Relaxed structures from a DFT study of interstitial H in amorphous In-Ga-Zn oxide (In:Ga:Zn = 3:1:1)

They can include metastable forms and reference structures, such as a clean host or a free molecule. Learned potentials proposed many of the starting structures, and made any amorphous part.

A periodic cell (Ga14HIn42O98Zn14, charge +1), relaxed in r2SCAN:
169
Lattice="13.011 0 0 0 13.011 0 0 0 13.011" pbc="T T T"
Zn 1.043 8.176 0.12
O 5.117 9.758 0.16
In 6.173 0.795 0.496
In 1.36 2.907 0.458
O 12.551 9.437 0.467
O 2.527 4.721 0.754
In 8.793 11.336 0.752
In 11.208 3.353 0.891
Zn 6.566 8.667 0.893
Ga 3.636 10.785 0.862
O 12.793 0.267 1.028
In 4.308 3.568 1.086
In 7.758 3.652 1.065
O 6.114 4.991 1.18
In 0.291 11.295 1.21
Zn 10.878 8.939 1.337
O 10.059 1.641 1.514
O 2.26 11.831 1.546
O 9.579 4.608 1.614
O 4.88 12.318 1.595
O 8.048 9.598 1.687
O 10.66 11.259 1.751
O 7.681 12.838 1.753
O 12.964 3.172 1.932
O 1.255 7.555 1.924
Zn 11.258 0.249 2.113
O 2.678 2.23 2.057
O 5.639 2.227 2.056
In 2.154 5.855 2.534
O 3.419 9.595 2.49
O 5.925 7.699 2.568
In 3.219 0.282 2.673
H 6.315 2.554 2.704
Ga 5.75 5.884 2.793
Zn 8.784 1.234 2.901
O 4.066 5.045 2.938
O 7.792 3.082 3.135
O 10.421 8.728 3.192
O 0.054 10.489 3.157
In 6.295 12.204 3.284
In 1.604 9.031 3.444
Ga 4.832 8.966 3.4
In 1.119 2.565 3.644
In 8.161 8.893 3.682
In 10.898 10.736 3.79
In 9.61 4.377 3.856
O 11.482 5.329 3.912
O 6.114 10.221 3.888
O 1.544 4.547 3.993
O 8.783 6.545 3.974
O 11.691 12.815 3.995
Zn 10.707 7.088 4.108
O 4.686 0.2 4.2
O 1.651 0.505 4.222
O 7.748 0.352 4.44
O 9.878 2.28 4.448
O 8.895 10.786 4.369
O 6.091 5.303 4.489
O 1.734 7.223 4.602
In 0.497 11.852 4.866
In 4.268 4.29 4.963
In 0.202 5.715 5.077
O 4.372 8.528 5.127
In 7.723 2.321 5.221
O 3.134 2.538 5.281
O 1.521 10.063 5.348
In 11.272 1.179 5.55
O 13.001 2.486 5.533
O 7.357 8.387 5.636
Ga 4.477 1.229 5.667
In 7.559 6.205 5.687
O 11.944 7.397 5.71
Ga 8.33 11.923 5.692
O 8.532 4.243 5.788
O 11.758 10.671 5.804
O 5.707 2.62 5.992
In 5.671 9.86 6.092
In 2.995 7.557 6.327
O 6.584 11.778 6.322
In 1.676 1.34 6.432
In 0.017 9.072 6.427
O 9.85 12.799 6.442
O 3.605 5.51 6.473
O 0.141 12.951 6.78
O 3.515 0.384 7.011
O 0.657 5.22 7.042
O 10.903 4.777 7.098
O 9.026 6.814 7.269
O 8.922 10.619 7.259
Ga 10.688 11.074 7.282
O 8.066 2.119 7.356
Ga 9.448 3.664 7.367
O 10.793 2.214 7.48
In 12.519 3.53 7.513
O 6.554 5.453 7.487
In 11.137 6.735 7.539
O 1.387 8.068 7.579
In 8.334 8.739 7.624
O 4.051 10.362 7.607
In 2.475 4.566 7.938
O 11.286 9.108 7.873
In 6.398 3.333 7.987
O 1.472 2.695 8.08
O 4.332 7.539 8.053
O 6.452 9.486 8.108
Zn 6.738 11.458 8.239
In 9.475 0.783 8.349
Ga 3.627 12.044 8.303
Ga 5.039 5.936 8.547
Zn 0.05 12.619 8.745
O 4.502 4.116 8.773
Ga 4.667 9.141 8.93
O 10.989 12.052 8.859
O 8.594 4.12 9.009
In 8.023 6.067 9.109
O 1.972 12.008 9.185
O 8.031 12.524 9.249
O 5.221 12.192 9.346
O 11.937 6.928 9.515
O 12.373 3.756 9.63
O 2.417 5.822 9.605
In 1.464 7.718 9.622
O 8.816 7.902 9.644
Ga 11.581 8.775 9.647
Zn 6.487 0.564 10.047
O 6.361 2.483 9.983
O 6.163 6.215 10.013
O 3.027 9.047 10.131
O 12.771 0.919 10.157
O 3.372 1.802 10.172
In 1.338 2.343 10.197
O 9.499 1.694 10.322
O 0.213 9.399 10.256
Zn 11.293 2.358 10.356
In 9.435 11.626 10.512
O 5.462 9.195 10.626
Ga 4.684 2.919 10.749
Zn 8.172 3.116 10.838
O 10.489 9.775 10.764
In 1.956 10.79 10.916
In 12.603 5.356 10.974
In 5.75 11.046 11.461
O 1.218 3.977 11.573
In 8.68 8.617 11.566
In 2.729 5.546 11.736
O 0.985 6.872 11.658
Zn 3.353 0.589 11.797
O 4.566 4.396 11.826
Ga 4.02 8.713 11.842
Zn 12.05 10.23 11.8
O 7.982 10.526 11.819
O 6.627 12.818 11.792
O 0.282 11.69 11.935
O 3.675 11.73 11.941
O 8.028 4.757 12.024
In 6.063 5.925 12.076
Ga 12.815 0.506 12.158
O 1.536 1.305 12.174
O 11.58 2.003 12.281
O 4.179 6.98 12.336
O 10.035 12.365 12.309
O 11.216 4.929 12.437
Zn 9.608 1.211 12.515
O 4.601 1.938 12.591
O 7.839 2.107 12.737
O 7.445 7.355 12.74
O 2.468 9.518 12.703
O 10.185 7.89 12.874
In 9.483 5.99 12.986

A periodic cell (Ga14HIn42O98Zn14, charge +1), relaxed in HSE06:
169
Lattice="13.011 0 0 0 13.011 0 0 0 13.011" pbc="T T T"
Zn 1.05 8.162 0.123
O 5.107 9.761 0.152
In 6.18 0.797 0.51
In 1.383 2.921 0.462
O 12.554 9.43 0.473
O 2.556 4.717 0.754
In 8.763 11.331 0.753
In 11.216 3.315 0.883
Zn 6.551 8.651 0.899
Ga 3.638 10.784 0.862
O 12.776 0.206 1.007
In 4.317 3.569 1.119
In 7.763 3.672 1.071
O 6.108 4.987 1.191
In 0.325 11.268 1.198
Zn 10.854 8.968 1.344
O 10.068 1.614 1.52
O 2.271 11.841 1.537
O 9.606 4.578 1.6
O 4.876 12.333 1.606
O 8.018 9.605 1.699
O 10.62 11.212 1.754
O 7.665 12.827 1.764
O 12.966 3.123 1.911
O 1.3 7.554 1.93
Zn 11.254 0.204 2.098
O 2.681 2.23 2.062
O 5.649 2.23 2.061
In 2.164 5.846 2.526
O 3.412 9.619 2.51
O 5.867 7.698 2.559
In 3.212 0.286 2.676
H 6.331 2.557 2.697
Ga 5.736 5.889 2.796
Zn 8.77 1.251 2.9
O 4.061 5.037 2.96
O 7.793 3.086 3.132
O 0.061 10.495 3.148
O 10.396 8.733 3.217
In 6.276 12.226 3.295
In 1.603 9.035 3.448
Ga 4.825 8.982 3.412
In 1.111 2.568 3.643
In 8.165 8.969 3.689
In 10.913 10.734 3.796
In 9.617 4.374 3.859
O 1.488 4.555 3.945
O 11.481 5.326 3.943
O 6.106 10.243 3.891
O 8.8 6.469 3.97
O 11.686 12.808 4.002
Zn 10.69 7.082 4.122
O 4.672 0.216 4.203
O 1.644 0.514 4.214
O 9.871 2.284 4.45
O 8.916 10.825 4.37
O 7.73 0.369 4.45
O 6.091 5.321 4.49
O 1.718 7.242 4.61
In 0.494 11.862 4.87
In 4.299 4.295 4.984
In 0.204 5.729 5.072
O 4.37 8.554 5.141
In 7.728 2.331 5.231
O 3.135 2.562 5.287
O 1.493 10.069 5.339
In 11.259 1.187 5.54
O 12.994 2.469 5.532
O 7.383 8.389 5.597
Ga 4.468 1.251 5.665
In 7.582 6.202 5.668
O 11.943 7.399 5.729
Ga 8.336 11.945 5.692
O 8.543 4.233 5.802
O 11.76 10.674 5.808
O 5.712 2.629 5.99
In 5.681 9.867 6.089
In 2.989 7.568 6.318
O 6.601 11.764 6.324
In 1.676 1.357 6.431
O 3.561 5.529 6.426
In 0.015 9.071 6.427
O 9.849 12.812 6.452
O 0.175 12.947 6.78
O 3.511 0.4 7.006
O 0.649 5.194 7.015
O 10.891 4.777 7.183
O 8.936 10.612 7.248
O 9.033 6.839 7.259
Ga 10.693 11.078 7.285
O 8.054 2.121 7.369
Ga 9.438 3.658 7.385
O 10.788 2.213 7.475
In 12.515 3.53 7.521
O 6.572 5.477 7.465
In 11.135 6.738 7.541
O 1.389 8.073 7.576
In 8.335 8.747 7.608
O 4.071 10.378 7.606
In 2.475 4.581 7.915
O 11.305 9.117 7.877
In 6.395 3.35 7.996
O 1.477 2.709 8.078
O 4.314 7.535 8.057
O 6.455 9.469 8.083
Zn 6.739 11.451 8.24
Ga 3.638 12.057 8.296
In 9.474 0.785 8.356
Ga 5.062 5.948 8.526
O 4.504 4.154 8.688
Zn 0.075 12.623 8.744
Ga 4.659 9.145 8.917
O 10.983 12.053 8.861
O 8.554 4.133 9.005
In 8.024 6.085 9.081
O 1.993 11.994 9.186
O 5.232 12.206 9.331
O 8.053 12.507 9.258
O 11.918 6.92 9.515
O 12.4 3.743 9.641
O 2.361 5.799 9.599
In 1.475 7.713 9.614
O 8.794 7.909 9.636
Ga 11.588 8.767 9.644
O 6.346 2.482 9.989
O 6.178 6.197 9.998
Zn 6.511 0.555 10.051
O 3.021 9.042 10.125
O 12.805 0.923 10.16
O 3.367 1.824 10.202
In 1.345 2.364 10.197
O 9.501 1.718 10.308
O 0.221 9.374 10.256
Zn 11.311 2.341 10.364
In 9.441 11.595 10.515
O 5.441 9.228 10.61
Ga 4.707 2.866 10.838
Zn 8.168 3.131 10.836
O 10.499 9.758 10.77
In 1.968 10.781 10.907
In 12.625 5.349 10.967
In 5.742 11.049 11.472
O 1.232 3.976 11.586
In 8.667 8.598 11.563
In 2.739 5.535 11.72
O 0.993 6.858 11.655
Zn 3.332 0.584 11.813
O 4.579 4.397 11.822
Ga 4.017 8.717 11.832
Zn 12.078 10.208 11.794
O 7.98 10.506 11.816
O 6.599 12.817 11.806
O 0.3 11.679 11.913
O 3.671 11.726 11.936
O 8.046 4.769 12.053
In 6.065 5.926 12.058
Ga 12.835 0.496 12.156
O 1.531 1.319 12.191
O 11.571 1.968 12.284
O 4.178 6.976 12.285
O 9.978 12.354 12.311
O 11.25 4.907 12.433
Zn 9.595 1.203 12.516
O 4.601 1.936 12.617
O 7.404 7.372 12.711
O 2.471 9.517 12.698
O 7.831 2.12 12.759
O 10.14 7.878 12.903
In 9.533 5.96 12.983

A periodic cell (Ga14In42O98Zn14), relaxed in r2SCAN:
168
Lattice="13.011 0 0 0 13.011 0 0 0 13.011" pbc="T T T"
Zn 1 8.237 0.188
O 5.124 9.767 0.158
In 6.144 0.799 0.453
In 1.368 2.893 0.527
O 12.478 9.468 0.497
In 4.394 3.437 0.808
O 2.712 4.715 0.838
In 8.879 11.418 0.764
In 11.189 3.376 0.94
Zn 6.646 8.768 0.866
Ga 3.637 10.776 0.914
O 12.832 0.334 1.059
O 6.05 5.07 1.099
Zn 10.852 8.805 1.345
In 0.215 11.329 1.256
In 7.546 3.505 1.381
O 9.432 4.544 1.541
O 10.078 1.641 1.57
O 8.206 9.642 1.585
O 2.224 11.805 1.578
O 4.857 12.323 1.569
O 7.666 12.854 1.728
O 5.805 2.346 1.812
O 10.724 11.395 1.81
O 12.976 3.201 1.984
O 1.13 7.641 2.01
O 2.73 2.24 2.062
Zn 11.336 0.336 2.218
In 2.256 6.015 2.442
O 3.495 9.652 2.532
Ga 5.746 6.073 2.646
O 6.412 7.822 2.645
In 3.194 0.27 2.671
Zn 8.811 1.163 2.937
O 4.083 6.822 2.853
O 10.392 8.688 3.188
O 0.062 10.501 3.195
O 7.975 3.03 3.318
Ga 4.803 8.67 3.349
In 6.282 12.149 3.256
In 1.674 9.134 3.459
In 8.098 8.916 3.631
In 1.244 2.699 3.693
In 10.928 10.704 3.799
In 9.66 4.283 3.916
O 1.684 4.719 3.919
O 11.518 5.276 3.87
O 6.082 10.161 3.851
O 8.839 6.35 4.012
Zn 10.675 7.033 4.099
O 11.758 12.8 4.056
O 4.702 0.213 4.16
O 6.031 5.206 4.236
O 1.696 0.581 4.264
O 7.783 0.251 4.427
O 8.922 10.732 4.37
O 9.983 2.207 4.565
O 1.442 7.503 4.847
In 0.534 11.892 4.904
In 0.207 5.739 5.037
O 4.367 8.511 5.153
In 7.78 2.191 5.255
O 3.223 2.635 5.34
In 4.623 4.288 5.418
O 1.592 10.175 5.379
O 0.058 2.572 5.532
In 11.375 1.133 5.635
Ga 4.462 1.198 5.645
In 7.551 6.117 5.641
O 7.375 8.297 5.621
O 11.807 7.348 5.728
Ga 8.36 11.854 5.706
O 8.502 4.162 5.832
O 11.792 10.605 5.822
In 5.675 9.85 6.024
O 5.767 2.489 6.069
In 0.07 8.961 6.272
O 6.598 11.743 6.316
In 2.956 7.647 6.375
In 1.699 1.412 6.456
O 3.446 5.572 6.476
O 9.889 12.712 6.456
O 0.122 0.025 6.793
O 3.49 0.36 6.988
O 6.167 5.206 7.043
O 0.58 5.27 7.025
O 10.846 4.771 7.23
O 8.91 10.524 7.257
Ga 10.692 10.946 7.301
O 8.118 1.989 7.355
Ga 9.44 3.593 7.361
O 8.875 6.681 7.414
O 10.838 2.188 7.529
In 12.499 3.566 7.536
In 11.045 6.755 7.571
O 1.354 8.138 7.647
In 8.266 8.647 7.649
O 4.024 10.345 7.601
O 11.242 9.042 7.9
In 6.497 3.29 7.998
In 2.381 4.637 7.97
O 1.432 2.744 8.094
O 4.255 7.51 8.111
O 6.405 9.45 8.073
Zn 6.725 11.416 8.23
In 9.522 0.705 8.343
Ga 3.598 12.022 8.29
Ga 5.063 5.905 8.403
O 4.438 4.117 8.776
Zn 0.029 12.623 8.759
O 8.399 4.065 8.87
Ga 4.646 9.135 8.925
O 11.001 11.985 8.86
O 1.946 12.004 9.188
O 8.024 12.482 9.233
O 5.206 12.186 9.327
In 8.237 6.012 9.474
O 11.879 6.913 9.574
O 12.411 3.754 9.697
O 2.163 5.775 9.681
In 1.407 7.75 9.671
O 8.887 7.951 9.707
Ga 11.523 8.764 9.684
O 6.204 6.209 9.812
O 6.316 2.45 9.935
Zn 6.488 0.546 10.016
O 3.258 1.823 10.068
O 12.739 0.92 10.18
In 1.254 2.415 10.23
O 2.995 9.062 10.15
O 9.486 1.7 10.275
O 0.164 9.405 10.301
Zn 11.267 2.36 10.373
Ga 4.597 2.963 10.54
In 9.412 11.632 10.532
O 5.443 9.223 10.616
Zn 8.136 3.094 10.834
O 10.484 9.805 10.822
In 1.936 10.802 10.937
In 12.612 5.389 11.032
O 8.137 5.043 11.48
In 5.755 11.069 11.465
In 8.715 8.65 11.642
Zn 3.303 0.577 11.662
O 1.211 4.009 11.707
O 4.568 4.398 11.718
In 2.709 5.565 11.773
O 0.978 6.908 11.759
Ga 4.005 8.751 11.839
Zn 12.047 10.266 11.819
O 7.977 10.551 11.816
O 6.684 12.836 11.775
In 6.043 5.973 11.929
O 3.67 11.734 11.909
O 0.281 11.714 11.977
Ga 12.803 0.534 12.184
O 1.525 1.336 12.171
O 4.183 6.993 12.23
O 11.563 2.029 12.308
O 10.046 12.434 12.296
O 4.593 1.873 12.371
O 11.22 4.926 12.479
Zn 9.601 1.279 12.556
O 7.92 2.317 12.697
O 7.394 7.371 12.704
O 2.469 9.528 12.739
O 10.184 7.788 12.874
In 9.408 5.903 12.955

A periodic cell (Ga14HIn42O98Zn14, charge +1), relaxed in r2SCAN:
169
Lattice="13.011 0 0 0 13.011 0 0 0 13.011" pbc="T T T"
Zn 1.048 8.179 0.112
O 5.112 9.78 0.161
In 6.129 0.814 0.466
In 1.369 2.892 0.465
O 12.534 9.425 0.475
O 2.581 4.682 0.743
Ga 3.618 10.792 0.847
In 8.82 11.324 0.754
In 11.165 3.339 0.9
Zn 6.569 8.708 0.893
O 12.825 0.292 1.028
In 4.369 3.518 1.024
O 6.2 5.066 1.115
In 0.263 11.299 1.212
In 7.622 3.455 1.333
Zn 10.919 8.76 1.322
O 9.991 1.635 1.565
O 9.465 4.528 1.586
O 2.24 11.817 1.552
O 4.859 12.332 1.581
O 8.078 9.589 1.698
O 7.675 12.816 1.732
O 10.669 11.365 1.776
O 5.883 2.349 1.864
O 12.946 3.15 1.923
O 1.254 7.551 1.917
Zn 11.299 0.289 2.106
O 2.703 2.226 2.059
In 2.168 5.846 2.488
O 3.417 9.597 2.481
O 5.959 7.754 2.588
In 3.196 0.27 2.671
Ga 5.743 5.948 2.701
O 4.091 5.11 2.931
Zn 8.908 0.935 2.968
O 10.458 8.721 3.163
O 0.058 10.49 3.158
In 6.271 12.214 3.257
In 1.608 9.034 3.438
Ga 4.832 9 3.407
O 7.732 3.496 3.471
In 1.123 2.573 3.637
In 8.163 8.87 3.693
H 7.057 4.182 3.817
In 10.915 10.726 3.766
In 9.699 4.404 3.938
O 11.533 5.353 3.873
O 6.114 10.246 3.901
O 1.562 4.556 3.96
O 11.701 12.827 3.999
O 8.841 6.569 4.05
Zn 10.747 7.12 4.142
O 4.692 0.241 4.175
O 1.652 0.509 4.228
O 7.768 0.301 4.427
O 9.852 2.235 4.403
O 6.184 5.276 4.384
O 8.917 10.755 4.364
O 1.728 7.238 4.604
In 4.298 4.301 4.926
In 0.498 11.852 4.873
In 0.236 5.72 5.078
O 4.367 8.54 5.123
In 7.783 2.232 5.278
O 3.143 2.564 5.282
O 1.528 10.067 5.345
O 12.997 2.495 5.513
In 11.284 1.168 5.56
Ga 4.489 1.258 5.654
In 7.599 6.2 5.746
O 11.955 7.39 5.728
O 7.35 8.374 5.659
Ga 8.345 11.841 5.724
O 8.577 4.223 5.839
O 11.762 10.66 5.799
O 5.738 2.636 5.956
In 5.671 9.853 6.105
In 2.987 7.56 6.317
O 6.594 11.768 6.332
In 1.684 1.346 6.422
O 3.646 5.516 6.443
In 0.027 9.073 6.429
O 9.852 12.774 6.437
O 0.137 12.966 6.776
O 3.526 0.395 6.992
O 0.714 5.204 7.021
O 10.951 4.792 7.068
O 8.932 10.56 7.243
Ga 10.694 11.032 7.29
O 8.054 2.037 7.361
Ga 9.495 3.679 7.375
O 9.013 6.78 7.366
O 10.801 2.218 7.458
In 12.546 3.54 7.511
O 6.548 5.443 7.452
In 11.113 6.75 7.556
O 1.383 8.065 7.582
O 4.052 10.388 7.619
In 8.297 8.697 7.697
In 2.52 4.549 7.92
O 11.303 9.106 7.891
In 6.447 3.349 7.966
O 4.306 7.56 8.023
O 1.467 2.693 8.066
O 6.434 9.493 8.125
In 9.486 0.761 8.341
Zn 6.709 11.463 8.253
Ga 3.63 12.072 8.307
Ga 5.062 5.961 8.476
Zn 0.044 12.626 8.743
O 4.522 4.133 8.756
O 8.551 4.078 8.925
Ga 4.644 9.144 8.934
O 10.994 12.03 8.854
O 1.969 12.019 9.184
O 8.038 12.491 9.247
In 8.061 6.015 9.358
O 5.218 12.228 9.361
O 11.933 6.921 9.529
O 12.364 3.755 9.636
O 2.373 5.788 9.602
In 1.448 7.694 9.621
O 8.83 7.917 9.692
Ga 11.572 8.766 9.671
Zn 6.527 0.582 10.044
O 6.355 2.486 9.95
O 6.098 6.352 9.957
O 3.329 1.832 10.105
O 3.01 9.029 10.127
O 12.754 0.922 10.157
In 1.304 2.373 10.192
O 9.499 1.682 10.284
O 0.211 9.389 10.271
Zn 11.28 2.356 10.364
In 9.434 11.618 10.523
O 5.437 9.236 10.629
Ga 4.668 2.928 10.684
Zn 8.18 3.14 10.804
O 10.493 9.773 10.796
In 1.947 10.781 10.902
In 12.582 5.353 11.005
O 8.098 5.053 11.487
In 5.754 11.076 11.47
O 1.191 3.983 11.599
In 8.697 8.608 11.618
Zn 3.323 0.586 11.708
In 2.731 5.532 11.725
O 0.981 6.863 11.67
O 4.587 4.4 11.79
Ga 4.015 8.723 11.838
Zn 12.056 10.232 11.808
O 7.987 10.52 11.842
O 6.684 12.838 11.799
O 0.28 11.69 11.944
O 3.667 11.735 11.923
In 6.048 5.964 12.015
Ga 12.807 0.51 12.15
O 1.523 1.311 12.151
O 11.543 1.982 12.297
O 4.157 6.989 12.34
O 10.032 12.384 12.309
Zn 9.572 1.224 12.497
O 4.564 1.914 12.482
O 11.185 4.897 12.453
O 7.928 2.293 12.659
O 2.462 9.527 12.699
O 7.414 7.373 12.76
In 9.383 5.892 12.944
O 10.184 7.777 12.871

A periodic cell (Ga14HIn42O98Zn14, charge +1), relaxed in HSE06:
169
Lattice="13.011 0 0 0 13.011 0 0 0 13.011" pbc="T T T"
Zn 1.059 8.168 0.121
O 5.103 9.787 0.159
In 6.123 0.811 0.477
In 1.387 2.908 0.466
O 12.542 9.422 0.481
O 2.613 4.68 0.739
In 8.79 11.317 0.763
In 11.169 3.308 0.891
Zn 6.557 8.697 0.908
Ga 3.62 10.791 0.853
O 12.812 0.237 1.01
In 4.38 3.514 1.014
O 6.181 5.068 1.117
In 0.3 11.276 1.203
In 7.618 3.48 1.317
Zn 10.905 8.793 1.329
O 2.253 11.828 1.547
O 10.003 1.615 1.573
O 9.477 4.511 1.559
O 4.855 12.351 1.592
O 8.057 9.589 1.721
O 7.656 12.809 1.74
O 5.897 2.365 1.84
O 10.63 11.324 1.784
O 12.947 3.112 1.899
O 1.302 7.548 1.929
Zn 11.292 0.24 2.088
O 2.702 2.227 2.057
In 2.179 5.832 2.48
O 3.41 9.617 2.504
O 5.906 7.75 2.585
In 3.188 0.279 2.673
Ga 5.725 5.946 2.706
Zn 8.889 0.944 2.966
O 4.08 5.112 2.968
O 0.068 10.497 3.15
O 10.456 8.724 3.182
In 6.255 12.227 3.27
In 1.609 9.037 3.448
Ga 4.824 9.01 3.423
O 7.745 3.494 3.459
In 1.111 2.577 3.63
In 8.18 8.896 3.705
H 7.076 4.174 3.801
In 10.926 10.723 3.774
In 9.696 4.402 3.941
O 1.495 4.566 3.914
O 11.518 5.346 3.908
O 6.099 10.264 3.908
O 11.694 12.817 4.006
O 8.843 6.551 4.056
O 4.683 0.263 4.171
O 1.645 0.52 4.221
Zn 10.737 7.117 4.16
O 7.753 0.313 4.434
O 9.845 2.235 4.409
O 6.197 5.269 4.375
O 8.933 10.764 4.373
O 1.705 7.261 4.63
In 0.493 11.861 4.876
In 4.337 4.307 4.952
In 0.235 5.732 5.077
O 4.364 8.555 5.141
In 7.792 2.237 5.285
O 3.15 2.59 5.287
O 1.5 10.076 5.34
O 12.991 2.481 5.507
In 11.274 1.171 5.551
O 7.361 8.374 5.64
Ga 4.48 1.275 5.652
In 7.608 6.199 5.738
Ga 8.352 11.844 5.726
O 8.592 4.221 5.837
O 11.949 7.384 5.752
O 11.765 10.655 5.806
O 5.746 2.635 5.96
In 5.681 9.855 6.103
In 2.986 7.562 6.32
O 6.61 11.753 6.334
In 1.683 1.364 6.414
O 3.622 5.522 6.428
In 0.028 9.064 6.428
O 9.85 12.778 6.444
O 0.163 12.967 6.77
O 3.519 0.406 6.983
O 0.71 5.177 6.995
O 10.941 4.79 7.153
O 8.944 10.547 7.239
Ga 10.698 11.026 7.295
O 8.06 2.049 7.363
Ga 9.486 3.67 7.386
O 6.535 5.439 7.411
O 9.004 6.794 7.373
O 10.802 2.214 7.45
In 12.542 3.538 7.516
In 11.1 6.754 7.566
O 1.385 8.067 7.583
O 4.069 10.399 7.616
In 8.291 8.701 7.693
In 2.514 4.559 7.912
O 11.319 9.105 7.897
In 6.45 3.362 7.968
O 4.29 7.552 8.038
O 1.47 2.703 8.061
O 6.433 9.481 8.111
In 9.487 0.756 8.341
Zn 6.708 11.46 8.255
Ga 3.636 12.08 8.296
Ga 5.078 5.963 8.46
O 4.52 4.151 8.73
Zn 0.063 12.628 8.737
O 8.512 4.093 8.914
Ga 4.639 9.149 8.924
O 10.989 12.029 8.854
O 1.984 12.005 9.181
O 5.222 12.239 9.347
O 8.055 12.479 9.257
In 8.078 6.026 9.368
O 11.904 6.912 9.537
O 12.395 3.742 9.646
O 2.329 5.775 9.598
In 1.464 7.698 9.618
O 8.81 7.927 9.695
Ga 11.579 8.759 9.671
O 6.345 2.482 9.939
O 6.118 6.327 9.941
Zn 6.536 0.573 10.05
O 3.319 1.857 10.12
O 3.005 9.034 10.125
O 12.784 0.921 10.159
In 1.305 2.39 10.192
O 9.506 1.701 10.259
O 0.217 9.367 10.271
Zn 11.299 2.335 10.367
In 9.435 11.594 10.53
O 5.418 9.266 10.619
Ga 4.674 2.925 10.692
Zn 8.179 3.146 10.798
O 10.501 9.763 10.8
In 1.96 10.782 10.897
In 12.606 5.348 10.996
O 8.129 5.076 11.489
In 5.742 11.081 11.481
O 1.209 3.987 11.607
In 8.684 8.598 11.623
Zn 3.317 0.598 11.717
In 2.739 5.53 11.71
O 0.989 6.854 11.666
O 4.597 4.408 11.776
Ga 4.012 8.732 11.832
Zn 12.081 10.215 11.802
O 7.985 10.506 11.849
O 6.658 12.835 11.812
O 0.298 11.681 11.927
O 3.664 11.741 11.917
In 6.046 5.975 12
Ga 12.828 0.502 12.15
O 1.521 1.329 12.164
O 11.539 1.955 12.297
O 4.155 6.991 12.293
O 9.982 12.372 12.313
Zn 9.569 1.218 12.497
O 4.573 1.922 12.485
O 11.228 4.885 12.456
O 7.941 2.312 12.66
O 7.375 7.393 12.735
O 2.467 9.531 12.697
In 9.435 5.871 12.928
O 10.143 7.777 12.9
